Relaxed structures: Ba2TlPCl2

One point defect at a time was put into Ba2TlPCl2: Cl-on-P antisite; Tl-on-Ba antisite. The perfect cell has 24 atoms. Its lattice was held, and the atoms relaxed.

Ba2TlPCl2 (P-6m2), relaxed in PBEsol (VASP):
{"group": "P-6m2", "cell": {"a": 4.43, "c": 11.744}, "sites": [["Ba", "2h", "1/3", "2/3", 0.1521], ["Cl", "2i", "2/3", "1/3", 0.3341], ["P", "1a", 0, 0, 0], ["Tl", "1d", "1/3", "2/3", 0.5]]}

Ba2TlPCl2 (P-6m2), relaxed in AM05 (SIESTA):
{"group": "P-6m2", "cell": {"a": 4.44, "c": 11.839}, "sites": [["Ba", "2h", "1/3", "2/3", 0.1526], ["Cl", "2i", "2/3", "1/3", 0.3352], ["P", "1a", 0, 0, 0], ["Tl", "1d", "1/3", "2/3", 0.5]]}

A neutral Cl-on-P antisite in Ba2TlPCl2 (P-6m2), 24-atom cell, relaxed in r2SCAN (VASP):
{"group": "P-6m2", "cell": {"a": 8.996, "c": 11.934}, "sites": [["Ba", "2h", "1/3", "2/3", 0.1494], ["Ba", "6n", 0.3175, 0.1587, 0.1604], ["Cl", "1e", "2/3", "1/3", 0], ["Cl", "2g", 0, 0, 0.3043], ["Cl", "6n", 0.0087, 0.5044, 0.313], ["P", "3j", 0.1641, 0.3281, 0], ["Tl", "1d", "1/3", "2/3", 0.5], ["Tl", "3k", 0.4181, 0.209, 0.5]]}

A neutral Cl-on-P antisite in Ba2TlPCl2 (P-6m2), 24-atom cell, relaxed in PBEsol (VASP):
{"group": "P-6m2", "cell": {"a": 8.861, "c": 11.744}, "sites": [["Ba", "2i", "2/3", "1/3", 0.15], ["Ba", "6n", 0.1739, 0.3478, 0.1614], ["Cl", "1a", 0, 0, 0], ["Cl", "2h", "1/3", "2/3", 0.3048], ["Cl", "6n", 0.3429, 0.1714, 0.3151], ["P", "3j", 0.0055, 0.5027, 0], ["Tl", "1f", "2/3", "1/3", 0.5], ["Tl", "3k", 0.1248, 0.2495, 0.5]]}

A neutral Cl-on-P antisite in Ba2TlPCl2 (P-6m2), 24-atom cell, relaxed in AM05 (SIESTA):
{"group": "P-6m2", "cell": {"a": 8.88, "c": 11.839}, "sites": [["Ba", "2i", "2/3", "1/3", 0.1513], ["Ba", "6n", 0.1743, 0.3486, 0.1612], ["Cl", "1a", 0, 0, 0], ["Cl", "2h", "1/3", "2/3", 0.3056], ["Cl", "6n", 0.3414, 0.1707, 0.3152], ["P", "3j", 0.0045, 0.5023, 0], ["Tl", "1f", "2/3", "1/3", 0.5], ["Tl", "3k", 0.1258, 0.2515, 0.5]]}

A neutral Tl-on-Ba antisite in Ba2TlPCl2 (P-6m2), 24-atom cell, spin-polarized, relaxed in r2SCAN (VASP):
{"group": "P3m1", "cell": {"a": 8.996, "c": 11.934}, "sites": [["Ba", "1a", 0, 0, 0.8192], ["Ba", "3d", 0.0052, 0.5026, 0.1621], ["Ba", "3d", 0.0065, 0.5032, 0.8557], ["Cl", "1c", "2/3", "1/3", 0.3316], ["Cl", "1c", "2/3", "1/3", 0.6942], ["Cl", "3d", 0.177, 0.354, 0.681], ["Cl", "3d", 0.1963, 0.3925, 0.3472], ["P", "1b", "1/3", "2/3", 0.0082], ["P", "3d", 0.3202, 0.1601, 0.0038], ["Tl", "1a", 0, 0, 0.0981], ["Tl", "1a", 0, 0, 0.3642], ["Tl", "3d", 0.5003, 0.0007, 0.5118]]}

A neutral Tl-on-Ba antisite in Ba2TlPCl2 (P-6m2), 24-atom cell, spin-polarized, relaxed in PBEsol (VASP):
{"group": "P3m1", "cell": {"a": 8.861, "c": 11.744}, "sites": [["Ba", "1a", 0, 0, 0.8179], ["Ba", "3d", 0.0044, 0.5022, 0.1628], ["Ba", "3d", 0.0057, 0.5029, 0.8547], ["Cl", "1c", "2/3", "1/3", 0.3328], ["Cl", "1c", "2/3", "1/3", 0.693], ["Cl", "3d", 0.1772, 0.3543, 0.6807], ["Cl", "3d", 0.1961, 0.3921, 0.3472], ["P", "1b", "1/3", "2/3", 0.0083], ["P", "3d", 0.3208, 0.1604, 0.0033], ["Tl", "1a", 0, 0, 0.0995], ["Tl", "1a", 0, 0, 0.3654], ["Tl", "3d", 0.5005, 0.001, 0.5123]]}

A neutral Tl-on-Ba antisite in Ba2TlPCl2 (P-6m2), 24-atom cell, spin-polarized, relaxed in AM05 (SIESTA):
{"group": "P3m1", "cell": {"a": 8.88, "c": 11.839}, "sites": [["Ba", "1a", 0, 0, 0.8181], ["Ba", "3d", 0.0045, 0.5022, 0.1633], ["Ba", "3d", 0.007, 0.5035, 0.8539], ["Cl", "1c", "2/3", "1/3", 0.3342], ["Cl", "1c", "2/3", "1/3", 0.6918], ["Cl", "3d", 0.1769, 0.3539, 0.6792], ["Cl", "3d", 0.1962, 0.3925, 0.3482], ["P", "1b", "1/3", "2/3", 0.0086], ["P", "3d", 0.3239, 0.1619, 0.0025], ["Tl", "1a", 0, 0, 0.099], ["Tl", "1a", 0, 0, 0.3675], ["Tl", "3d", 0.5015, 0.0029, 0.5131]]}
